Relaxed structures from a DFT study of Sn on In's site at the I1 stacking fault on (0001) in InN (P63mc)

They can include metastable forms and reference structures, such as a clean host or a free molecule. Learned potentials proposed many of the starting structures, and made any amorphous part.

A guest at one site (In107N108Sn, charge +1), relaxed in r2SCAN:
216
Lattice="10.6427 -6.1446 0 0 12.2892 0 -1.7738 1.0241 25.7689" pbc="T T T"
N 5.321 -3.073 2.165
N 8.868 -3.072 2.165
N -0.001 0 2.166
N 3.547 0 2.166
N 7.095 0 2.167
N 1.773 3.072 2.168
N 5.321 3.072 2.166
N 8.868 3.072 2.165
N -0.001 6.144 2.165
N 3.547 6.144 2.166
N 7.094 6.144 2.166
N 1.773 9.217 2.166
In 7.094 -4.096 2.851
In 1.773 -1.024 2.852
In 5.32 -1.025 2.851
In 8.869 -1.025 2.852
In -0.002 2.047 2.851
In 3.548 2.047 2.851
In 7.095 2.048 2.851
In 1.773 5.122 2.851
In 5.32 5.12 2.852
In 8.868 5.12 2.851
In -0.001 8.192 2.851
In 3.547 8.192 2.851
N 7.095 -4.096 5.026
N 1.773 -1.024 5.028
N 5.32 -1.024 5.026
N 8.869 -1.025 5.028
N -0.001 2.047 5.027
N 3.548 2.047 5.028
N 7.094 2.049 5.026
N 1.773 5.121 5.027
N 5.32 5.12 5.028
N 8.87 5.12 5.026
N -0.001 8.191 5.026
N 3.548 8.192 5.026
In 5.321 -3.073 5.708
In 8.868 -3.073 5.71
In 3.547 -0.001 5.709
In 7.094 0 5.707
In 1.773 3.072 5.698
In 5.322 3.072 5.709
In 8.869 3.072 5.708
In -0.001 6.145 5.71
In 3.547 6.145 5.71
In 7.095 6.145 5.707
In 1.773 9.216 5.707
In -0.001 12.288 5.71
N 5.321 -3.073 7.884
N 8.872 -3.075 7.891
N 0 0.003 7.891
N 3.547 0.003 7.891
N 7.096 -0.001 7.882
N 1.774 3.072 7.881
N 5.318 3.07 7.891
N 8.869 3.072 7.884
N 0.003 6.142 7.891
N 3.544 6.142 7.891
N 7.094 6.143 7.882
N 1.774 9.217 7.882
In 5.324 -1.025 8.566
In 8.867 -1.023 8.566
In 0.003 2.049 8.551
In 3.544 2.049 8.551
In 7.097 2.046 8.566
In 1.774 5.116 8.551
In 5.324 5.121 8.566
In 8.866 5.12 8.566
In 0.001 8.194 8.566
In 3.547 8.194 8.566
In 7.094 8.19 8.566
In 1.774 11.262 8.566
N 7.107 -4.096 10.739
N 1.774 -1.025 10.739
N 5.315 -1.016 10.739
N 8.869 -1.025 10.739
N 7.084 2.049 10.739
N 5.322 5.12 10.739
N 8.876 5.129 10.739
N 0.005 8.182 10.739
N 3.543 8.182 10.739
N 0.063 2.084 10.763
N 3.485 2.084 10.762
N 1.774 5.047 10.763
In 5.321 -3.073 11.433
In 8.861 -3.062 11.443
In 3.542 -0.014 11.443
In 7.093 0.001 11.439
Sn 1.774 3.072 11.435
In 5.33 3.083 11.443
In 8.869 3.072 11.433
In -0.014 6.146 11.443
In 3.562 6.146 11.443
In 7.097 6.145 11.439
In 1.774 9.214 11.439
In 0.006 12.275 11.443
N 1.774 3.072 13.529
N 5.321 -3.073 13.605
N 8.872 -3.077 13.608
N -0.002 0.003 13.608
N 3.549 0.003 13.608
N 7.098 -0.003 13.609
N 5.319 3.068 13.608
N 8.869 3.072 13.605
N 0.004 6.143 13.608
N 3.543 6.143 13.608
N 7.092 6.142 13.61
N 1.774 9.22 13.609
In 7.093 -2.05 14.316
In 1.774 1.008 14.312
In 5.327 1.02 14.318
In 8.868 1.026 14.316
In -0.013 4.103 14.312
In 3.561 4.103 14.312
In 7.097 4.095 14.316
In 1.774 7.175 14.318
In 5.322 7.17 14.316
In 8.863 7.165 14.318
In -0.002 10.239 14.316
In 3.549 10.239 14.316
N 3.547 -2.047 16.478
N 7.096 -2.05 16.478
N 1.773 1.031 16.466
N 5.321 1.023 16.479
N 8.87 1.022 16.478
N 0.006 4.092 16.466
N 3.54 4.092 16.466
N 7.093 4.095 16.478
N 1.773 7.169 16.479
N 5.319 7.167 16.478
N 8.868 7.168 16.479
N -0.001 10.242 16.478
In 5.321 -3.073 17.179
In 8.87 -3.074 17.177
In -0.001 0.001 17.177
In 3.547 0.001 17.177
In 7.096 -0.001 17.179
In 1.773 3.072 17.189
In 5.32 3.071 17.177
In 8.868 3.072 17.179
In 0.001 6.143 17.177
In 3.546 6.143 17.177
In 7.094 6.143 17.179
In 1.773 9.218 17.179
N 5.321 -3.073 19.344
N 8.87 -3.072 19.341
N 0.001 0.001 19.341
N 3.545 0.001 19.341
N 7.094 0 19.344
N 1.773 3.072 19.347
N 5.319 3.073 19.341
N 8.868 3.072 19.344
N -0.001 6.142 19.341
N 3.547 6.142 19.341
N 7.095 6.144 19.344
N 1.773 9.216 19.344
In 8.869 -5.121 20.04
In 3.547 -2.048 20.041
In 7.095 -2.049 20.041
In 1.773 1.023 20.045
In 5.32 1.024 20.04
In 8.869 1.023 20.041
In -0.002 4.096 20.045
In 3.548 4.096 20.045
In 7.094 4.096 20.041
In 1.773 7.168 20.04
In 5.32 7.168 20.04
In -0.001 10.241 20.04
N 8.868 -5.121 22.207
N 3.547 -2.048 22.208
N 7.095 -2.049 22.208
N 1.773 1.024 22.211
N 5.32 1.024 22.207
N 8.868 1.024 22.208
N -0.001 4.096 22.211
N 3.546 4.096 22.211
N 7.094 4.096 22.208
N 1.773 7.168 22.207
N 5.32 7.168 22.207
N -0.001 10.241 22.208
In 5.32 -3.073 22.901
In 8.868 -3.073 22.903
In 3.547 0 22.903
In 7.094 0 22.901
In 1.773 3.072 22.905
In 5.321 3.072 22.903
In 8.868 3.072 22.901
In -0.001 6.145 22.903
In 3.547 6.145 22.903
In 7.094 6.144 22.901
In 1.773 9.217 22.901
In -0.002 12.289 22.903
N 5.321 -3.073 25.071
N 8.868 -3.072 25.073
N -0.001 0 25.073
N 3.547 0 25.073
N 7.094 0 25.071
N 1.773 3.072 25.074
N 5.321 3.072 25.073
N 8.868 3.072 25.072
N -0.001 6.144 25.073
N 3.547 6.145 25.073
N 7.094 6.145 25.071
N 1.773 9.217 25.071
In 8.868 -5.121 25.762
In 3.547 -2.049 25.762
In 7.094 -2.048 25.762
In 1.773 1.024 25.762
In 5.321 1.024 25.763
In 8.868 1.024 25.762
In -0.001 4.096 25.764
In 3.547 4.096 25.762
In 7.094 4.096 25.762
In 1.773 7.169 25.762
In 5.321 7.169 25.762
In -0.001 10.241 25.762

A guest at one site (In107N108Sn, charge +1), relaxed in r2SCAN:
216
Lattice="10.6427 -6.1446 0 0 12.2892 0 -1.7738 1.0241 25.7689" pbc="T T T"
N 5.321 -3.073 2.164
N 8.869 -3.073 2.164
N 0 0 2.165
N 3.547 0 2.166
N 7.095 0 2.164
N 1.774 3.072 2.165
N 5.321 3.072 2.165
N 8.869 3.072 2.163
N 0 6.144 2.163
N 3.548 6.144 2.163
N 7.095 6.144 2.163
N 1.774 9.217 2.165
In 7.095 -4.097 2.853
In 1.774 -1.024 2.854
In 5.322 -1.024 2.854
In 8.869 -1.024 2.853
In 0 2.048 2.854
In 3.548 2.048 2.854
In 7.096 2.048 2.854
In 1.774 5.121 2.853
In 5.321 5.121 2.853
In 8.869 5.12 2.853
In 0 8.192 2.853
In 3.548 8.192 2.854
N 7.095 -4.096 5.026
N 1.774 -1.024 5.027
N 5.321 -1.024 5.026
N 8.869 -1.024 5.026
N 0 2.048 5.027
N 3.548 2.048 5.027
N 7.096 2.048 5.026
N 1.774 5.12 5.025
N 5.322 5.121 5.026
N 8.869 5.121 5.025
N 0 8.192 5.026
N 3.548 8.192 5.026
In 5.321 -3.072 5.712
In 8.868 -3.072 5.71
In 0 0 5.712
In 3.548 0 5.712
In 7.095 0 5.712
In 1.774 3.073 5.712
In 5.322 3.073 5.71
In 8.869 3.073 5.712
In 0.001 6.144 5.712
In 3.547 6.144 5.712
In 7.096 6.144 5.712
In 1.774 9.216 5.71
N 5.321 -3.07 7.887
N 8.868 -3.072 7.885
N 0 0 7.888
N 3.547 0 7.888
N 7.093 0 7.887
N 1.774 3.072 7.888
N 5.322 3.073 7.885
N 8.87 3.074 7.887
N 0.001 6.143 7.887
N 3.546 6.143 7.887
N 7.097 6.144 7.887
N 1.774 9.216 7.885
In 7.094 -4.096 8.567
In 5.321 -1.024 8.572
In 8.868 -1.023 8.567
In -0.002 2.049 8.564
In 3.55 2.049 8.564
In 7.096 2.049 8.567
In 1.774 5.119 8.572
In 5.323 5.121 8.567
In 8.87 5.121 8.572
In 0 8.191 8.567
In 3.548 8.192 8.567
In 1.774 11.263 8.564
N 7.093 -4.094 10.742
N 8.866 -1.023 10.742
N -0.002 2.049 10.746
N 3.55 2.049 10.746
N 7.098 2.05 10.742
N 5.325 5.122 10.742
N 0.001 8.189 10.742
N 3.547 8.189 10.742
N 1.774 11.262 10.746
N 5.314 -1.02 10.755
N 1.774 5.112 10.755
N 8.877 5.125 10.755
In 8.863 -3.069 11.426
In 0.006 0.003 11.415
In 3.542 0.003 11.415
In 7.095 0.004 11.429
In 1.774 3.066 11.415
In 5.328 3.076 11.427
In 8.872 3.07 11.429
In -0.003 6.142 11.429
In 3.551 6.143 11.429
In 7.095 6.148 11.429
In 1.774 9.209 11.427
In 5.318 9.215 11.429
N 5.313 -3.064 13.61
N 8.867 -3.072 13.606
N 0.062 0.036 13.636
N 3.485 0.036 13.636
N 7.083 0.003 13.61
N 1.774 3 13.636
N 5.323 3.073 13.606
N 8.878 3.08 13.61
N 0.003 6.133 13.61
N 3.545 6.132 13.61
N 7.107 6.148 13.61
N 1.774 9.215 13.606
In 8.861 -5.107 14.317
In 7.091 -2.046 14.311
Sn 1.774 1.024 14.313
In 5.33 1.038 14.318
In 8.869 1.024 14.308
In -0.016 4.097 14.318
In 3.564 4.096 14.318
In 7.099 4.098 14.311
In 1.774 7.163 14.311
In 5.321 7.168 14.308
In 0.008 10.226 14.318
In 3.54 10.226 14.317
N 1.774 1.024 16.402
N 8.872 -5.119 16.476
N 3.545 -2.047 16.477
N 7.094 -2.048 16.476
N 5.319 1.025 16.477
N 8.869 1.024 16.473
N 0 4.093 16.477
N 3.548 4.093 16.477
N 7.096 4.096 16.476
N 1.774 7.167 16.476
N 5.321 7.168 16.473
N 0.003 10.242 16.477
In 8.864 -3.07 17.182
In 3.561 -0.008 17.176
In 7.098 -0.001 17.177
In 1.774 3.087 17.176
In 5.326 3.074 17.182
In 8.867 3.07 17.177
In -0.001 6.147 17.177
In 3.548 6.147 17.177
In 7.093 6.144 17.177
In 1.774 9.211 17.182
In 5.323 9.214 17.177
In -0.013 12.281 17.176
N 5.32 -3.072 19.34
N 8.869 -3.073 19.342
N 0.007 0.004 19.33
N 3.541 0.004 19.33
N 7.094 0 19.34
N 1.774 3.064 19.33
N 5.322 3.072 19.342
N 8.87 3.073 19.34
N 0 6.143 19.34
N 3.547 6.143 19.34
N 7.097 6.145 19.34
N 1.774 9.216 19.342
In 8.87 -5.12 20.04
In 3.547 -2.048 20.04
In 7.094 -2.048 20.041
In 5.321 1.024 20.04
In 8.869 1.024 20.041
In 0 4.095 20.04
In 3.548 4.095 20.04
In 7.096 4.097 20.042
In 1.774 7.167 20.042
In 5.321 7.168 20.041
In 0.001 10.241 20.04
In 1.774 1.024 20.052
N 8.871 -5.122 22.203
N 3.547 -2.047 22.203
N 7.095 -2.049 22.205
N 1.774 1.024 22.21
N 5.32 1.023 22.203
N 8.869 1.024 22.205
N 0.002 4.095 22.203
N 3.546 4.095 22.203
N 7.095 4.096 22.206
N 1.774 7.169 22.206
N 5.321 7.168 22.205
N 0 10.243 22.203
In 5.321 -3.072 22.902
In 8.869 -3.073 22.902
In 3.549 -0.001 22.907
In 7.095 0 22.902
In 1.774 3.073 22.907
In 5.321 3.072 22.902
In 8.869 3.072 22.902
In 0 6.144 22.902
In 3.548 6.144 22.902
In 7.095 6.144 22.902
In 1.774 9.217 22.902
In -0.001 12.288 22.907
N 5.321 -3.072 25.069
N 8.869 -3.073 25.068
N 0 0 25.072
N 3.548 0 25.072
N 7.095 0 25.069
N 1.774 3.072 25.072
N 5.321 3.072 25.068
N 8.87 3.072 25.069
N 0 6.144 25.069
N 3.548 6.144 25.069
N 7.096 6.145 25.069
N 1.774 9.217 25.068
In 3.547 -2.049 25.764
In 7.095 -2.048 25.763
In -1.774 1.024 25.764
In 1.774 1.024 25.765
In 5.322 1.024 25.764
In -0.001 4.096 25.764
In 3.548 4.096 25.764
In 7.095 4.096 25.762
In -1.774 7.168 25.762
In 1.774 7.168 25.762
In 5.321 7.168 25.762
In 0 10.24 25.764

A guest at one site (In107N108Sn, charge +1), relaxed in r2SCAN:
216
Lattice="10.6427 -6.1446 0 0 12.2892 0 -1.7738 1.0241 25.7689" pbc="T T T"
N 5.322 -3.071 2.164
N 8.87 -3.074 2.164
N 0.001 0 2.166
N 3.548 -0.001 2.165
N 7.094 0 2.166
N 1.773 3.073 2.165
N 5.322 3.073 2.165
N 8.868 3.071 2.164
N 0.001 6.144 2.164
N 3.548 6.144 2.166
N 7.094 6.144 2.164
N 1.773 9.218 2.164
In 7.095 -4.097 2.846
In 1.774 -1.025 2.847
In 5.322 -1.025 2.847
In 8.87 -1.025 2.844
In 0 2.048 2.847
In 3.548 2.048 2.836
In 7.096 2.048 2.847
In 1.774 5.121 2.847
In 5.322 5.121 2.847
In 8.868 5.12 2.844
In 0 8.193 2.846
In 3.548 8.193 2.844
N 7.095 -4.096 5.022
N 1.777 -1.022 5.029
N 5.318 -1.022 5.029
N 8.869 -1.024 5.019
N 3.548 2.048 5.019
N 0.004 2.05 5.029
N 7.092 2.05 5.029
N 1.774 5.116 5.029
N 5.321 5.116 5.029
N 8.869 5.121 5.019
N 0 8.193 5.022
N 3.548 8.192 5.019
In 8.868 -3.071 5.703
In 3.548 0.003 5.689
In 7.098 -0.002 5.703
In 1.777 3.07 5.689
In 5.318 3.07 5.689
In 8.87 3.074 5.703
In -0.002 6.145 5.703
In 3.548 6.148 5.703
In 7.097 6.145 5.703
In 1.775 9.215 5.703
In 5.321 9.215 5.703
In -0.003 12.287 5.703
N 5.317 -3.061 7.877
N 8.881 -3.074 7.877
N 7.097 -0.001 7.876
N 3.548 0.073 7.902
N 1.837 3.036 7.902
N 5.258 3.036 7.902
N 8.857 3.07 7.877
N 0.008 6.135 7.877
N 3.548 6.146 7.876
N 7.088 6.135 7.877
N 1.778 9.228 7.877
N -0.002 12.288 7.876
In 7.095 -4.096 8.568
In 5.337 -1.025 8.578
In 8.873 -1.026 8.575
In -0.009 2.035 8.578
Sn 3.548 2.048 8.573
In 7.104 2.035 8.578
In 1.781 5.134 8.578
In 5.314 5.134 8.578
In 8.866 5.118 8.575
In 0 8.193 8.568
In 3.548 8.197 8.575
In 1.758 11.264 8.578
N 7.095 -4.096 10.734
N 1.773 -1.021 10.737
N 5.322 -1.021 10.737
N 8.87 -1.025 10.739
N 0.003 2.046 10.737
N 3.548 2.048 10.663
N 7.093 2.046 10.737
N 1.777 5.119 10.737
N 5.318 5.119 10.737
N 8.868 5.12 10.739
N 0 8.193 10.734
N 3.548 8.194 10.739
In 8.866 -3.073 11.441
In 3.548 -0.016 11.439
In 7.1 -0.003 11.447
In 1.76 3.08 11.439
In 5.335 3.08 11.439
In 8.871 3.072 11.441
In -0.001 6.147 11.441
In 3.548 6.149 11.447
In 7.096 6.147 11.441
In 1.772 9.215 11.441
In 5.323 9.215 11.441
In -0.004 12.287 11.447
N 5.322 -3.069 13.61
N 8.871 -3.075 13.61
N 3.548 0.009 13.598
N 7.096 -0.001 13.613
N 1.782 3.068 13.598
N 5.313 3.068 13.598
N 8.866 3.07 13.61
N 0.003 6.143 13.61
N 3.548 6.146 13.613
N 7.092 6.143 13.61
N 1.773 9.22 13.61
N -0.001 12.288 13.613
In 3.547 -2.045 14.313
In 7.098 -2.05 14.318
In 1.771 1.022 14.318
In 5.324 1.022 14.318
In 8.871 1.022 14.318
In 0.002 4.095 14.313
In 3.547 4.099 14.318
In 7.092 4.095 14.313
In 1.774 7.171 14.318
In 5.321 7.171 14.318
In 8.866 7.167 14.318
In -0.003 10.239 14.318
N 3.547 -2.045 16.477
N 7.096 -2.049 16.482
N 1.774 1.024 16.48
N 5.321 1.024 16.48
N 8.869 1.023 16.482
N 0.002 4.095 16.477
N 3.547 4.096 16.48
N 7.092 4.095 16.477
N 1.774 7.169 16.482
N 5.321 7.169 16.482
N 8.868 7.168 16.482
N -0.001 10.241 16.482
In 5.321 -3.071 17.178
In 8.87 -3.073 17.178
In -0.001 0 17.179
In 3.547 0.001 17.181
In 7.095 0 17.179
In 1.774 3.072 17.181
In 5.321 3.072 17.181
In 8.867 3.072 17.178
In 0.001 6.143 17.178
In 3.547 6.145 17.179
In 7.094 6.143 17.178
In 1.774 9.218 17.178
N 5.321 -3.072 19.345
N 8.87 -3.072 19.345
N 0 0 19.346
N 3.547 0 19.347
N 7.095 0 19.346
N 1.774 3.072 19.347
N 5.321 3.072 19.347
N 8.868 3.072 19.345
N 0 6.144 19.345
N 3.548 6.144 19.346
N 7.095 6.144 19.345
N 1.774 9.217 19.345
In 8.869 -5.121 20.039
In 3.547 -2.048 20.041
In 7.095 -2.048 20.039
In 1.773 1.024 20.041
In 5.322 1.024 20.041
In 8.869 1.024 20.039
In 0 4.096 20.041
In 3.547 4.096 20.041
In 7.095 4.096 20.041
In 1.774 7.169 20.039
In 5.321 7.169 20.039
In 0 10.241 20.039
N 8.869 -5.121 22.209
N 3.547 -2.048 22.21
N 7.095 -2.048 22.209
N 1.774 1.024 22.211
N 5.321 1.024 22.21
N 8.869 1.024 22.209
N 0 4.096 22.21
N 3.547 4.096 22.211
N 7.095 4.096 22.21
N 1.774 7.169 22.209
N 5.321 7.168 22.209
N 0 10.241 22.209
In 5.322 -3.072 22.899
In 8.869 -3.073 22.899
In 0 0 22.899
In 3.548 0 22.9
In 7.095 0 22.9
In 1.774 3.072 22.901
In 5.321 3.072 22.9
In 8.869 3.072 22.899
In 0 6.145 22.899
In 3.547 6.145 22.899
In 7.095 6.145 22.9
In 1.774 9.217 22.9
N 5.322 -3.072 25.072
N 8.869 -3.073 25.072
N 0 0 25.072
N 3.548 0 25.072
N 7.095 0 25.073
N 1.774 3.072 25.074
N 5.321 3.072 25.072
N 8.869 3.072 25.072
N 0 6.145 25.072
N 3.547 6.145 25.072
N 7.095 6.145 25.073
N 1.774 9.216 25.073
In 3.548 -2.048 25.757
In 7.095 -2.049 25.757
In -1.773 1.024 25.758
In 1.774 1.023 25.757
In 5.321 1.024 25.758
In -0.001 4.097 25.757
In 3.548 4.097 25.757
In 7.095 4.096 25.757
In -1.773 7.169 25.757
In 1.774 7.168 25.758
In 5.321 7.169 25.757
In 0 10.241 25.757

A guest at one site (In107N108Sn, charge +1), relaxed in r2SCAN:
216
Lattice="10.6427 -6.1446 0 0 12.2892 0 -1.7738 1.0241 25.7689" pbc="T T T"
In 3.547 -0.002 0
In 1.772 3.072 -0.001
In 5.322 3.072 0
N 5.322 -3.073 2.162
N 8.869 -3.074 2.162
N 0 -0.001 2.161
N 3.548 -0.002 2.165
N 7.095 -0.001 2.161
N 1.774 3.071 2.165
N 5.322 3.071 2.165
N 8.869 3.071 2.162
N 0 6.143 2.162
N 3.548 6.143 2.161
N 7.095 6.143 2.162
N 1.774 9.216 2.162
In 5.322 -1.026 2.857
In 8.869 -1.026 2.855
In 0 2.046 2.857
In 3.548 2.047 2.858
In 7.096 2.046 2.857
In 1.774 5.12 2.857
In 5.322 5.12 2.857
In 8.869 5.119 2.855
In 0 8.191 2.855
In 3.548 8.192 2.855
In 7.095 8.191 2.856
In 1.773 11.263 2.857
N 7.097 -4.098 5.025
N 1.775 -1.026 5.026
N 5.323 -1.025 5.026
N 8.87 -1.025 5.025
N 0.002 2.047 5.026
N 3.549 2.047 5.027
N 7.097 2.047 5.026
N 1.775 5.119 5.026
N 5.323 5.12 5.026
N 8.871 5.119 5.025
N 0.002 8.192 5.025
N 3.549 8.192 5.025
In 5.323 -3.074 5.715
In 8.87 -3.073 5.715
In 0.001 -0.001 5.715
In 3.549 -0.002 5.715
In 7.097 -0.001 5.716
In 1.775 3.071 5.716
In 5.323 3.071 5.715
In 8.871 3.071 5.715
In 0.001 6.143 5.715
In 3.549 6.144 5.715
In 7.097 6.144 5.716
In 1.775 9.215 5.716
N 5.323 -3.073 7.888
N 8.871 -3.073 7.887
N 0.002 -0.001 7.887
N 3.549 -0.001 7.887
N 7.097 -0.001 7.889
N 1.775 3.071 7.889
N 5.323 3.071 7.887
N 8.871 3.071 7.888
N 0.002 6.143 7.887
N 3.549 6.143 7.887
N 7.097 6.144 7.888
N 1.776 9.215 7.888
In 7.097 -4.097 8.573
In 1.776 -1.025 8.573
In 5.323 -1.025 8.573
In 8.871 -1.025 8.573
In 0.001 2.047 8.573
In 3.55 2.047 8.573
In 7.097 2.048 8.573
In 1.776 5.121 8.573
In 5.323 5.12 8.573
In 8.871 5.119 8.573
In 0.002 8.191 8.573
In 3.55 8.191 8.573
N 7.098 -4.095 10.748
N 1.776 -1.024 10.748
N 5.322 -1.024 10.748
N 8.871 -1.024 10.748
N 0.001 2.048 10.749
N 3.55 2.048 10.749
N 7.096 2.049 10.748
N 1.776 5.122 10.749
N 5.323 5.12 10.748
N 8.872 5.121 10.748
N 0.001 8.191 10.748
N 3.55 8.191 10.748
In 5.323 -3.072 11.433
In 8.87 -3.072 11.434
In 0.002 -0.001 11.434
In 3.549 -0.001 11.434
In 7.096 0 11.431
In 1.776 3.072 11.424
In 5.324 3.073 11.434
In 8.871 3.072 11.433
In 0.001 6.144 11.434
In 3.55 6.144 11.434
In 7.097 6.145 11.431
In 1.776 9.216 11.431
N 5.322 -3.072 13.616
N 8.873 -3.07 13.623
N 0.004 0.002 13.622
N 3.544 0.002 13.622
N 7.095 0.001 13.613
N 1.774 3.073 13.614
N 5.318 3.075 13.622
N 8.869 3.073 13.616
N 0 6.141 13.623
N 3.548 6.141 13.623
N 7.096 6.145 13.613
N 1.774 9.217 13.613
In 7.094 -2.046 14.304
In 1.774 1.028 14.29
In 5.324 1.023 14.304
In 8.867 1.025 14.304
In 0.003 4.095 14.29
In 3.545 4.095 14.29
In 7.097 4.099 14.304
In 1.774 7.172 14.304
In 5.324 7.169 14.304
In 8.867 7.168 14.304
In 0.001 10.239 14.304
In 3.547 10.239 14.304
N 8.868 -5.12 16.476
N 3.543 -2.036 16.477
N 7.107 -2.049 16.477
N 5.322 1.024 16.476
N 8.876 1.016 16.477
N 1.774 1.098 16.502
N 0.063 4.061 16.502
N 3.484 4.061 16.502
N 7.083 4.095 16.477
N 1.774 7.171 16.476
N 5.314 7.16 16.477
N 0.004 10.253 16.477
In 5.321 -3.071 17.168
In 8.86 -3.084 17.178
In 3.563 0 17.178
In 7.098 -0.001 17.174
Sn 1.774 3.073 17.172
In 5.33 3.06 17.178
In 8.869 3.073 17.168
In 7.092 6.144 17.174
In 0.007 6.159 17.178
In 3.54 6.16 17.178
In 1.774 9.222 17.175
In -0.016 12.289 17.178
N 5.321 -3.072 19.334
N 8.871 -3.073 19.338
N -0.001 0.004 19.338
N 3.547 0.004 19.337
N 7.095 0 19.339
N 1.773 3.073 19.262
N 5.318 3.071 19.338
N 8.868 3.073 19.334
N 0.002 6.144 19.338
N 3.544 6.144 19.338
N 7.094 6.145 19.339
N 1.773 9.219 19.339
In 7.092 -2.047 20.038
In 1.773 1.01 20.037
In 5.325 1.022 20.043
In 8.867 1.027 20.038
In -0.014 4.105 20.037
In 3.56 4.105 20.037
In 7.097 4.097 20.038
In 1.773 7.174 20.043
In 5.322 7.171 20.038
In 8.864 7.167 20.043
In -0.002 10.239 20.038
In 3.548 10.239 20.038
N 8.868 -5.121 22.204
N 3.546 -2.047 22.201
N 7.095 -2.049 22.201
N 1.773 1.032 22.191
N 5.32 1.024 22.204
N 8.869 1.023 22.201
N 0.006 4.092 22.192
N 3.539 4.092 22.191
N 7.092 4.095 22.201
N 1.773 7.169 22.204
N 5.319 7.167 22.201
N -0.001 10.242 22.201
In 5.32 -3.073 22.902
In 8.868 -3.073 22.901
In -0.001 0.001 22.901
In 3.546 0.001 22.901
In 7.095 -0.001 22.903
In 1.773 3.072 22.913
In 5.32 3.072 22.901
In 8.868 3.072 22.902
In -0.001 6.144 22.901
In 3.546 6.144 22.902
In 7.093 6.144 22.903
In 1.773 9.218 22.903
N 8.87 -3.072 25.065
N 0.001 0 25.065
N 3.545 0 25.065
N 7.094 -0.001 25.067
N 1.773 3.071 25.072
N 5.319 3.072 25.065
N 8.868 3.071 25.067
N -0.001 6.142 25.065
N 3.547 6.142 25.065
N 7.095 6.144 25.067
N 1.773 9.216 25.067
N 5.321 9.216 25.067
In 7.095 -2.049 25.764
In -1.774 1.023 25.763
In 5.32 1.023 25.763
In 7.094 4.095 25.764
In -1.774 7.167 25.764
In 1.773 7.167 25.763
In 5.32 7.167 25.764
In -0.001 10.24 25.764
In 3.547 10.24 25.764
